Relaxed crystal structures

Tc2MnSi (Fm-3m), relaxed in r2SCAN:
{"group": "Fm-3m", "cell": {"a": 5.913}, "sites": [["Tc", "8c", 0.25, 0.25, 0.25], ["Mn", "4a", 0, 0, 0], ["Si", "4b", 0.5, 0.5, 0.5]]}

TaTc2Si (Fm-3m), relaxed in r2SCAN:
{"group": "Fm-3m", "cell": {"a": 6.137}, "sites": [["Tc", "8c", 0.25, 0.25, 0.25], ["Ta", "4a", 0, 0, 0], ["Si", "4b", 0.5, 0.5, 0.5]]}

TaMoTc2 (Fm-3m), relaxed in r2SCAN:
{"group": "Fm-3m", "cell": {"a": 6.277}, "sites": [["Tc", "8c", 0.25, 0.25, 0.25], ["Ta", "4a", 0, 0, 0], ["Mo", "4b", 0.5, 0.5, 0.5]]}

TaTc2Be (Fm-3m), relaxed in r2SCAN:
{"group": "Fm-3m", "cell": {"a": 6.059}, "sites": [["Tc", "8c", 0.25, 0.25, 0.25], ["Ta", "4a", 0, 0, 0], ["Be", "4b", 0.5, 0.5, 0.5]]}

TcRuSi2 (Fm-3m), relaxed in r2SCAN:
{"group": "Fm-3m", "cell": {"a": 5.854}, "sites": [["Si", "8c", 0.25, 0.25, 0.25], ["Tc", "4a", 0, 0, 0], ["Ru", "4b", 0.5, 0.5, 0.5]]}

TcRuSi2 (Fm-3m), relaxed in PBE:
{"group": "Fm-3m", "cell": {"a": 5.9}, "sites": [["Si", "8c", 0.25, 0.25, 0.25], ["Tc", "4a", 0, 0, 0], ["Ru", "4b", 0.5, 0.5, 0.5]]}

Ta2TcRu (Fm-3m), relaxed in r2SCAN:
{"group": "Fm-3m", "cell": {"a": 6.321}, "sites": [["Ta", "8c", 0.25, 0.25, 0.25], ["Tc", "4a", 0, 0, 0], ["Ru", "4b", 0.5, 0.5, 0.5]]}

Mo3Tc (Fm-3m), relaxed in r2SCAN:
{"group": "Fm-3m", "cell": {"a": 6.257}, "sites": [["Mo", "8c", 0.25, 0.25, 0.25], ["Tc", "4a", 0, 0, 0], ["Mo", "4b", 0.5, 0.5, 0.5]]}

NbTc2Si (Fm-3m), relaxed in PBE:
{"group": "Fm-3m", "cell": {"a": 6.167}, "sites": [["Tc", "8c", 0.25, 0.25, 0.25], ["Nb", "4a", 0, 0, 0], ["Si", "4b", 0.5, 0.5, 0.5]]}

TaTc2P (Fm-3m), relaxed in PBE:
{"group": "Fm-3m", "cell": {"a": 6.135}, "sites": [["Tc", "8c", 0.25, 0.25, 0.25], ["Ta", "4a", 0, 0, 0], ["P", "4b", 0.5, 0.5, 0.5]]}

Ta2MoTc (Fm-3m), relaxed in PBE:
{"group": "Fm-3m", "cell": {"a": 6.414}, "sites": [["Ta", "8c", 0.25, 0.25, 0.25], ["Tc", "4a", 0, 0, 0], ["Mo", "4b", 0.5, 0.5, 0.5]]}

Tc2AlSi (Fm-3m), relaxed in PBE:
{"group": "Fm-3m", "cell": {"a": 6}, "sites": [["Tc", "8c", 0.25, 0.25, 0.25], ["Al", "4a", 0, 0, 0], ["Si", "4b", 0.5, 0.5, 0.5]]}
